Relaxed structures from a DFT study of an ordered monolayer of the silanetriol C11H26O3Si (O-H* + R-Si(OH)3 → O-Si(OH)2R* + H2O, R = undecyl) on α-quartz SiO2(0001) with 9.7 geminal silanols per nm²

They can include metastable forms, forms that only their symmetry keeps from distorting, and reference structures, such as a clean host or a free molecule. Many lattices were held, and may come from another functional. Learned potentials proposed many of the starting structures, and made any amorphous part.

A slab (11 C, 28 H, 14 O and 6 Si atoms), relaxed in rev-vdW-DF2 with the first 8 atoms held:
59
Lattice="-0.9199 4.7798 0 -4.5994 1.5933 0 0 0 48" pbc="T T F"
H -4.596 2.296 1.009
O -4.301 3.221 1
H -2.565 3.192 1.192
O -1.658 3.46 1.441
Si -0.493 2.562 2.098
O -4.122 5.293 2.697
O -0.869 1.538 3.291
Si -2.135 0.739 3.89
O -2.539 4.102 4.5
O -2.85 1.565 5.101
Si -2.89 3.07 5.712
O -4.361 3.37 6.326
O -1.822 3.246 6.924
Si -0.509 2.539 7.558
O -4.197 5.3 8.239
O -0.841 1.431 8.712
Si -2.99 5.363 9.34
O -2.486 3.837 9.705
H -3.198 3.372 10.228
O -2.54 1.248 10.743
H -1.6 3.594 11.151
O -4.053 2.962 11.759
Si -3.524 1.432 12.047
H -4.862 3.47 12.003
O -1.075 3.519 12
H -2.891 4.973 13.363
C -2.566 1.098 13.603
H -1.846 1.922 13.743
H -5.091 4.925 14.734
H -4.662 2.597 14.846
C -4.271 5.647 14.904
C -3.923 2.137 15.527
H -3.111 2.883 15.641
H -3.602 5.17 15.643
H -1.685 4.297 16.773
C -4.563 1.867 16.889
H -1.309 1.972 16.941
H -3.81 1.4 17.552
C -0.537 1.506 17.583
H -4.34 3.86 17.695
H -2.845 5.206 18.844
C -1.131 1.19 18.955
H -2.487 2.874 19.052
H -0.353 0.721 19.589
C -1.701 2.407 19.677
H -0.908 3.174 19.784
H -3.07 1.313 20.946
C -2.274 2.075 21.055
H -3.627 3.759 21.191
H -1.487 1.6 21.671
C -2.832 3.285 21.799
H -2.037 4.049 21.901
H -4.191 2.191 23.073
C -3.386 2.942 23.182
H -4.72 4.655 23.371
H -2.594 2.451 23.778
C -3.917 4.157 23.938
H -3.119 4.9 24.101
H -4.323 3.88 24.924

A slab (11 C, 28 H, 14 O and 6 Si atoms), relaxed in rev-vdW-DF2 with the first 8 atoms held:
59
Lattice="-0.9199 4.7798 0 -4.5994 1.5933 0 0 0 48" pbc="T T F"
H -4.596 2.296 1.009
O -4.301 3.221 1
H -2.565 3.192 1.192
O -1.658 3.46 1.441
Si -0.493 2.562 2.098
O -4.122 5.293 2.697
O -0.869 1.538 3.291
Si -2.135 0.739 3.89
O -2.538 4.101 4.496
O -2.848 1.564 5.104
Si -2.89 3.071 5.711
O -4.362 3.374 6.321
O -1.824 3.25 6.925
Si -0.508 2.542 7.555
O -4.195 5.301 8.237
O -0.841 1.433 8.706
Si -2.988 5.367 9.337
O -2.479 3.846 9.711
H -3.187 3.382 10.24
O -2.538 1.26 10.737
H -1.587 3.604 11.158
O -4.037 2.975 11.769
Si -3.511 1.442 12.05
H -4.846 3.48 12.017
O -1.064 3.532 12.007
H -2.851 4.994 13.349
C -2.539 1.108 13.598
H -1.833 1.944 13.739
H -5.034 4.895 14.735
H -4.668 2.552 14.844
C -4.232 5.638 14.901
C -3.913 2.116 15.523
H -3.12 2.883 15.627
H -3.549 5.178 15.638
H -1.654 4.265 16.782
C -4.538 1.842 16.89
H -1.291 1.94 16.944
H -3.775 1.383 17.548
C -0.514 1.479 17.584
H -4.319 3.837 17.691
H -2.815 5.176 18.849
C -1.103 1.163 18.958
H -2.463 2.844 19.06
H -0.322 0.696 19.589
C -1.675 2.377 19.683
H -0.884 3.145 19.792
H -3.039 1.274 20.948
C -2.245 2.038 21.059
H -3.601 3.719 21.206
H -1.456 1.561 21.672
C -2.805 3.242 21.811
H -2.012 4.007 21.918
H -4.161 2.137 23.078
C -3.357 2.888 23.192
H -4.691 4.601 23.399
H -2.565 2.393 23.782
C -3.887 4.095 23.959
H -3.089 4.836 24.129
H -4.292 3.807 24.942

A slab (11 C, 28 H, 14 O and 6 Si atoms), relaxed in rev-vdW-DF2 with the first 8 atoms held:
59
Lattice="-0.9199 4.7798 0 -4.5994 1.5933 0 0 0 48" pbc="T T F"
H -4.596 2.296 1.009
O -4.301 3.221 1
H -2.565 3.192 1.192
O -1.658 3.46 1.441
Si -0.493 2.562 2.098
O -4.122 5.293 2.697
O -0.869 1.538 3.291
Si -2.135 0.739 3.89
O -2.538 4.1 4.494
O -2.844 1.564 5.107
Si -2.884 3.072 5.712
O -4.352 3.376 6.328
O -1.812 3.254 6.92
Si -0.502 2.546 7.559
O -4.194 5.307 8.247
O -0.835 1.433 8.708
Si -2.979 5.362 9.339
O -2.477 3.832 9.69
H -3.183 3.371 10.224
O -2.509 1.235 10.756
H -1.597 3.615 11.147
O -4.027 2.974 11.75
Si -3.51 1.439 12.044
H -4.851 3.469 11.967
O -1.066 3.536 11.99
C -2.619 1.176 13.647
H -1.711 1.803 13.627
H -3.189 4.907 13.645
H -4.442 1.892 14.682
C -3.435 1.5 14.927
H -2.581 3.456 15.233
H -4.532 5.353 15.503
C -2.718 2.521 15.81
H -1.695 2.151 16.021
H -4.459 3.154 16.937
C -3.416 2.837 17.131
H -2.655 4.851 17.311
H -3.488 1.918 17.743
C -2.693 3.927 17.921
H -1.637 3.625 18.069
H -4.374 4.544 19.14
C -3.317 4.242 19.279
H -1.633 1.481 19.428
H -3.346 3.322 19.895
C -2.574 5.338 20.04
H -0.594 0.258 20.163
H -3.309 1.178 21.291
C -2.252 0.868 21.411
H -1.467 2.879 21.571
H -3.198 4.723 22.017
C -1.492 1.951 22.174
H -0.435 1.641 22.289
H -3.135 2.575 23.431
C -2.084 2.254 23.551
H -1.263 4.264 23.753
H -2.118 1.321 24.143
C -1.308 3.32 24.32
H -4.87 4.59 24.504
H -1.77 3.535 25.297

A slab (4 H, 12 O and 5 Si atoms), relaxed in rev-vdW-DF2 with the first 8 atoms held:
21
Lattice="-0.9199 4.7798 0 -4.5994 1.5933 0 0 0 48" pbc="T T F"
H -4.596 2.296 1.009
O -4.301 3.221 1
H -2.565 3.192 1.192
O -1.658 3.46 1.441
Si -0.493 2.562 2.098
O -4.122 5.293 2.697
O -0.869 1.538 3.291
Si -2.135 0.739 3.89
O -2.573 4.089 4.492
O -2.819 1.562 5.119
Si -2.862 3.067 5.727
O -4.33 3.274 6.401
O -1.731 3.318 6.874
Si -5.021 4.219 7.537
O -3.935 5.314 8.045
O -0.86 1.8 8.873
Si -2.119 0.889 9.366
O -2.295 4.42 10.105
H -2.7 3.53 10.287
H -4.025 1.599 10.38
O -3.058 1.805 10.37

A slab (22 C, 60 H, 40 O and 17 Si atoms), relaxed in rev-vdW-DF2 with the first 24 atoms held:
139
Lattice="-8.2789 -1.5933 0 5.5193 -6.3731 0 0 0 48" pbc="T T F"
H -2.756 -7.263 1.009
O -2.461 -6.338 1
H 0.924 -4.077 1.009
O 1.218 -3.152 1
H -3.676 -2.483 1.009
O -3.381 -1.558 1
H -0.725 -6.367 1.192
H -5.324 -4.774 1.192
H -1.645 -1.588 1.192
O 0.182 -6.099 1.441
O -4.417 -4.506 1.441
O -0.738 -1.32 1.441
Si 1.347 -6.998 2.098
Si -3.253 -5.405 2.098
Si 0.427 -2.218 2.098
O 2.318 -5.86 2.697
O -2.282 -4.266 2.697
O -6.881 -2.673 2.697
O -3.629 -6.429 3.291
O 0.051 -3.242 3.291
O -4.549 -1.649 3.291
Si 3.385 -5.634 3.89
Si -1.215 -4.04 3.89
Si -5.814 -2.447 3.89
O -0.729 -5.455 4.529
O -5.315 -3.885 4.454
O -1.648 -0.69 4.489
O 2.71 -4.833 5.125
O -1.936 -3.205 5.101
O -6.484 -1.617 5.129
Si 2.646 -3.314 5.678
Si -1.939 -1.704 5.732
Si -1.016 -6.488 5.759
O 1.146 -3.134 6.258
O -2.482 -6.255 6.437
O -3.362 -1.413 6.469
O 0.095 -6.257 6.935
O -4.54 -4.646 6.851
O -0.782 -1.498 6.856
Si -3.23 -5.302 7.535
Si 0.507 -2.261 7.471
Si 1.406 -6.922 7.632
O -2.231 -4.127 8.049
O -6.641 -2.817 7.992
O 2.371 -5.779 8.287
O 0.131 -3.221 8.729
O -3.658 -6.128 8.872
O -4.553 -1.498 8.891
Si -1.191 -3.975 9.301
Si -5.847 -2.378 9.338
Si 3.542 -5.618 9.421
O -1.064 -0.598 9.595
H -1.245 -6.249 9.94
H -1.463 -1.449 9.926
O -0.736 -5.382 9.958
H -7.839 -1.746 10.122
O -5.362 -3.66 10.239
O -6.884 -1.449 10.23
O -1.879 -2.974 10.406
O 3.001 -5.22 10.893
H -4.752 -3.398 10.988
H 1.652 -3.001 11.139
H 0.194 -6.137 11.265
O 1.132 -3.582 11.754
H -0.157 -1.552 11.971
O 0.774 -6.233 12.065
Si 1.894 -4.998 12.1
Si -2.132 -2.884 12.063
O -3.755 -2.571 12.233
H -4.078 -1.633 12.27
H -1.1 -4.843 12.568
H -1.445 -0.566 12.635
O -1.947 -4.377 12.704
C -0.981 -1.564 12.703
H -3.622 -6.185 13.377
H -6.637 -2.902 13.447
C 2.583 -5.051 13.826
H -4.577 -4.779 13.815
H -7.533 -1.501 14.049
H 2.72 -6.106 14.131
C -4.412 -5.843 14.069
C -0.357 -1.776 14.093
C -7.336 -2.574 14.241
H -0.14 -2.848 14.255
H 1.765 -4.67 14.473
H -4.628 -2.425 14.943
H -1.074 -1.486 14.885
H -1.83 -5.612 14.986
H 0.061 -7.317 15.443
H -2.694 -4.151 15.446
C -3.896 -5.948 15.507
C -6.666 -2.734 15.603
C -2.568 -5.219 15.71
C -5.321 -2.013 15.703
H 4.504 -5.424 15.775
H 1.76 -2.219 15.817
H -4.658 -5.544 16.204
H -7.343 -2.357 16.395
H 0.068 -5.058 16.493
H -2.631 -1.859 16.48
H 2.072 -6.728 16.935
H -0.749 -3.559 16.95
C -1.984 -5.327 17.117
C -4.688 -2.124 17.09
C -0.632 -4.623 17.236
C -3.336 -1.422 17.214
H -4.567 -3.194 17.35
H -1.87 -6.394 17.392
H -5.385 -1.705 17.842
H -2.69 -4.894 17.852
H 2.046 -4.483 17.965
H -0.662 -1.298 18.02
H 4.061 -6.149 18.441
H 1.251 -2.956 18.363
C 0.001 -4.703 18.625
C -2.73 -1.52 18.615
C 1.361 -4.007 18.695
C -1.367 -0.839 18.741
H 0.114 -5.764 18.921
H -2.633 -2.587 18.897
H -3.432 -1.075 19.348
H -4.234 -5.476 19.382
H -0.685 -4.25 19.368
H -6.957 -2.296 19.568
H -4.989 -3.919 19.736
H -2.23 -7.135 19.993
C -4.894 -4.958 20.103
C 2.009 -4.032 20.079
C -0.769 -0.918 20.147
C -7.683 -1.831 20.255
H 2.103 -5.08 20.424
H -0.68 -1.98 20.443
H 1.344 -3.528 20.806
H -1.474 -0.46 20.866
H -7.271 -1.902 21.274
C -4.24 -4.953 21.483
H -3.249 -4.471 21.461
H -4.106 -5.979 21.864
H -4.862 -4.407 22.212

A slab (22 C, 60 H, 40 O and 17 Si atoms), relaxed in rev-vdW-DF2 with the first 24 atoms held:
139
Lattice="-12.8783 0 0 0.9199 -4.7798 0 0 0 48" pbc="T T F"
O -7.061 -4.745 1
H -11.955 -4.077 1.009
O -11.66 -3.152 1
H -3.676 -2.483 1.009
O -3.381 -1.558 1
H -8.275 -0.89 1.009
H -5.324 -4.774 1.192
H -9.924 -3.181 1.192
H -1.645 -1.588 1.192
O -4.417 -4.506 1.441
O -9.017 -2.913 1.441
O -0.738 -1.32 1.441
Si -7.852 -3.812 2.098
Si 0.427 -2.218 2.098
Si -4.173 -0.625 2.098
O -2.282 -4.266 2.697
O -6.881 -2.673 2.697
O -11.481 -1.08 2.697
O 0.051 -3.242 3.291
O -4.549 -1.649 3.291
O -9.148 -0.056 3.291
Si -1.215 -4.04 3.89
Si -5.814 -2.447 3.89
Si -10.414 -0.854 3.89
O -5.352 -3.876 4.501
O -9.913 -2.295 4.462
O -1.602 -0.666 4.512
O -1.942 -3.204 5.092
O -6.515 -1.615 5.117
O -11.077 -0.052 5.131
Si -10.229 -3.312 5.693
Si -1.927 -1.706 5.727
Si -6.591 -0.112 5.734
O -11.725 -3.13 6.285
O -7.123 -4.646 6.428
O -3.382 -1.364 6.365
O -4.563 -4.636 6.899
O -9.156 -3.054 6.89
O -0.816 -1.578 6.906
Si -12.407 -2.338 7.534
Si -4.141 -0.516 7.524
Si -7.876 -3.77 7.587
O -11.348 -1.28 8.139
O -2.327 -4.098 8.178
O -6.884 -2.629 8.188
O 0.156 -3.423 8.727
O -4.568 -1.524 8.736
O -8.36 -4.679 8.839
Si -1.144 -4.229 9.316
Si -5.951 -2.056 9.388
Si -10.517 -0.771 9.446
O -1.676 -1.025 9.523
H -11.225 -4.103 9.947
H -2.374 -1.442 10.095
O -6.664 -0.825 10.198
H -5.547 -4.134 10.33
O -9.895 -1.967 10.349
O -10.644 -4.74 10.419
O -5.636 -3.144 10.575
O -1.568 -3.673 10.762
H -7.234 -0.993 11.022
H -7.256 -3.315 11.374
H -4.123 -2.469 11.38
O -3.32 -1.944 11.617
H -0.398 -1.213 11.634
O -8.166 -3.563 11.689
Si -9.272 -2.342 11.841
Si -1.97 -2.789 12.09
O -8.26 -1.105 12.299
H -8.676 -0.19 12.267
H -11.374 -3.328 12.398
O -0.787 -1.687 12.398
H -4.747 -0.304 12.726
C -10.645 -2.756 12.999
H -11.173 -1.816 13.249
H -1.432 -4.636 13.539
C -2.226 -3.868 13.569
C -3.598 -4.56 13.67
H -4.396 -3.81 13.822
H -6.028 -2.153 14.044
H 0.75 -4.699 14.065
H -9.645 -4.382 14.074
C -10.339 -3.545 14.284
H -2.035 -3.272 14.481
H -3.686 -1.496 14.673
C -4.528 -0.791 14.818
C -11.641 -4.105 14.86
H -9.823 -2.901 15.02
C -5.821 -1.587 14.974
H 0.549 -3.266 15.079
H -6.679 -0.898 15.096
H -7.246 -3.955 15.462
H -1.2 -1.479 15.55
H -4.308 -0.262 15.768
H -11.648 -0.985 15.914
H -4.893 -3.23 16.034
C -12.424 -0.214 16.094
C -5.755 -2.547 16.162
C -7.022 -3.371 16.377
C -0.869 -0.901 16.435
H -7.884 -2.691 16.519
H -1.652 -0.135 16.599
H -9.354 -0.935 16.927
H -11.15 -4.403 16.961
H -2.38 -3.161 16.999
H -5.538 -1.97 17.083
H -6.983 -0.223 17.427
H 0.011 -2.566 17.5
C -6.917 -4.314 17.575
C -0.804 -1.83 17.645
C -9.106 -0.342 17.831
C -2.114 -2.573 17.9
H -9.036 -4.427 17.973
H -2.935 -1.842 18.031
H -10.553 -2.643 18.418
H -4.528 -0.078 18.436
H -6.671 -3.726 18.481
H -0.528 -1.247 18.546
H -8.169 -1.982 18.891
H -1.231 -4.226 18.982
C -9.005 -1.271 19.039
C -2.062 -3.504 19.11
C -3.367 -4.264 19.341
C -10.289 -2.051 19.315
H -4.198 -3.542 19.454
H -11.123 -1.339 19.459
H -5.829 -1.758 19.881
H -8.738 -0.678 19.936
H -1.814 -2.915 20.015
H -9.362 -3.698 20.405
H -3.426 -1.135 20.439
C -10.181 -2.97 20.53
C -4.253 -0.41 20.557
H -11.112 -3.535 20.699
C -5.569 -1.157 20.769
H -6.4 -0.453 20.941
H -9.969 -2.39 21.444
H -3.091 -4.596 21.458
H -5.52 -1.839 21.633

A slab (12 H, 36 O and 15 Si atoms), relaxed in rev-vdW-DF2 with the first 24 atoms held:
63
Lattice="-12.8783 0 0 0.9199 -4.7798 0 0 0 48" pbc="T T F"
O -7.06 -4.745 1
H -11.955 -4.077 1.009
O -11.66 -3.152 1
H -3.676 -2.483 1.009
O -3.381 -1.558 1
H -8.275 -0.89 1.009
H -5.324 -4.774 1.192
H -9.924 -3.181 1.192
H -1.645 -1.588 1.192
O -4.417 -4.506 1.441
O -9.017 -2.913 1.441
O -0.738 -1.32 1.441
Si -7.852 -3.812 2.098
Si 0.427 -2.218 2.098
Si -4.173 -0.625 2.098
O -2.282 -4.266 2.697
O -6.881 -2.673 2.697
O -11.481 -1.08 2.697
O 0.051 -3.242 3.291
O -4.549 -1.649 3.291
O -9.148 -0.056 3.291
Si -1.215 -4.04 3.89
Si -5.814 -2.447 3.89
Si -10.413 -0.854 3.89
O -5.336 -3.878 4.49
O -9.934 -2.286 4.488
O -1.656 -0.692 4.49
O -1.896 -3.218 5.121
O -6.496 -1.625 5.121
O -11.094 -0.032 5.121
Si -10.211 -3.305 5.727
Si -1.934 -1.712 5.729
Si -6.533 -0.119 5.729
O -7.075 -4.695 6.415
O -11.673 -3.097 6.412
O -3.396 -1.508 6.415
O -4.473 -4.643 6.865
O -9.071 -3.048 6.864
O -0.794 -1.456 6.865
Si -7.768 -3.738 7.539
Si -12.366 -2.143 7.539
Si -4.089 -0.552 7.54
O -2.084 -4.233 8.043
O -6.683 -2.639 8.043
O -11.285 -1.042 8.044
O -8.213 -4.551 8.88
O 0.069 -2.961 8.878
O -4.534 -1.366 8.88
Si -1.189 -3.877 9.366
Si -5.79 -2.284 9.368
Si -10.39 -0.689 9.368
O -5.039 -3.535 10.099
O -9.641 -1.94 10.1
O -1.359 -0.346 10.101
H -5.448 -4.421 10.29
H -10.048 -2.828 10.287
H -1.766 -1.234 10.287
H -11.379 -4.766 10.379
O -10.411 -4.561 10.376
H -3.098 -3.172 10.376
O -2.131 -2.967 10.372
H -7.701 -1.584 10.378
O -6.733 -1.379 10.376

A slab (22 C, 60 H, 40 O and 17 Si atoms), relaxed in rev-vdW-DF2 with the first 24 atoms held:
139
Lattice="-8.2789 -1.5933 0 5.5193 -6.3731 0 0 0 48" pbc="T T F"
H -2.756 -7.263 1.009
O -2.461 -6.338 1
H 0.924 -4.077 1.009
O 1.218 -3.152 1
H -3.676 -2.483 1.009
O -3.381 -1.558 1
H -0.725 -6.367 1.192
H -5.324 -4.774 1.192
H -1.645 -1.588 1.192
O 0.182 -6.099 1.441
O -4.417 -4.506 1.441
O -0.738 -1.32 1.441
Si 1.347 -6.998 2.098
Si -3.253 -5.405 2.098
Si 0.427 -2.218 2.098
O 2.318 -5.86 2.697
O -2.282 -4.266 2.697
O -6.881 -2.673 2.697
O -3.629 -6.429 3.291
O 0.051 -3.242 3.291
O -4.549 -1.649 3.291
Si 3.385 -5.634 3.89
Si -1.215 -4.04 3.89
Si -5.814 -2.447 3.89
O -0.731 -5.468 4.499
O -5.321 -3.877 4.489
O -1.625 -0.676 4.5
O 2.663 -4.813 5.102
O -1.9 -3.197 5.111
O -6.5 -1.638 5.119
Si -1.054 -6.504 5.714
Si 2.628 -3.308 5.713
Si -1.937 -1.694 5.733
O -2.553 -6.319 6.314
O 1.167 -3.039 6.372
O -3.405 -1.419 6.381
O 0.032 -6.274 6.906
O -4.548 -4.706 6.893
O -0.833 -1.456 6.914
Si 1.368 -6.928 7.548
Si -3.224 -5.422 7.498
Si 0.473 -2.172 7.567
O -2.162 -4.288 7.959
O 2.342 -5.76 8.131
O -6.758 -2.685 8.189
O -3.609 -6.347 8.789
O 0.042 -3.119 8.819
O -4.494 -1.512 8.819
Si -1.23 -4.022 9.28
Si 3.406 -5.614 9.356
Si -5.678 -2.463 9.391
O -4.852 -3.803 9.882
O -1.527 -0.65 9.927
O -0.641 -5.361 9.954
H -2.006 -1.533 10.002
H -5.282 -4.674 10.078
H -3.152 -3.381 10.22
O -2.192 -3.137 10.314
O 2.723 -4.753 10.585
H -1.161 -5.72 10.728
O -6.37 -1.824 10.696
H -0.641 -0.852 11.328
O -1.888 -6.288 12.084
Si -7.065 -1.536 12.147
O -0.19 -0.815 12.224
H 0.194 -4.749 12.302
Si 2.61 -4.746 12.262
H 0.802 -3.106 12.305
H -2.765 -5.943 12.404
H -4.366 -4.456 12.358
O -4.383 -5.355 12.742
C 0.955 -4.099 12.769
H 3.752 -6.636 12.854
O 2.864 -6.205 12.94
H -5.445 -2.911 13.39
H -5.087 -1.186 13.476
C -5.912 -1.923 13.551
H -1.465 -3.92 14.129
H -0.664 -2.354 14.054
C 0.696 -4.003 14.287
H -2.884 -7.243 14.478
C -0.648 -3.323 14.582
H 0.724 -5.015 14.737
H -1.543 -6.143 14.823
H 1.508 -3.434 14.78
C -6.549 -1.875 14.957
C -2.012 -7.092 15.144
H -7.081 -2.822 15.151
H -5.748 -1.809 15.715
H -2.045 -1.259 15.69
H -3.068 -2.69 15.832
H -3.44 -5.028 16.075
H 3.708 -4.791 16.084
C -0.946 -3.082 16.065
C -2.178 -2.194 16.27
H -0.07 -2.596 16.54
C -2.536 -6.931 16.567
C -3.707 -5.951 16.627
H -1.08 -4.047 16.594
H 5.425 -6.32 16.968
H -1.718 -6.579 17.224
H 1.98 -6.39 17.257
H -5.153 -3.774 17.461
H -4.576 -1.425 17.52
H 2.067 -3.581 17.677
C -2.462 -1.834 17.731
C -3.672 -0.911 17.9
C -4.12 -5.583 18.048
C -5.332 -4.656 18.108
H -1.568 -1.344 18.164
H -2.617 -2.759 18.321
H -3.264 -5.099 18.559
H 3.944 -4.911 18.622
H 0.44 -5.084 18.8
H -6.791 -2.444 18.928
H -0.537 -6.516 19.152
H 0.504 -2.287 19.231
C 1.595 -6.834 19.341
C 0.355 -5.951 19.486
C -5.655 -4.187 19.525
C 1.376 -1.717 19.609
H 2.48 -6.285 19.714
H -4.787 -3.631 19.93
H -4.027 -1.35 19.993
H 2.497 -3.476 20.182
H -1.061 -3.692 20.344
H -2.883 -7.465 20.417
H -2.037 -5.121 20.752
H -1.074 -0.948 20.815
C 0.116 -5.441 20.909
C -1.128 -4.56 21.022
C -7.198 -2.808 21.023
C -0.185 -0.362 21.101
H 1.006 -4.877 21.246
H -6.331 -2.225 21.385
H 0.025 -6.304 21.594
H 0.989 -2.08 21.705
H -1.265 -4.175 22.045
H 5.165 -6.346 22.118
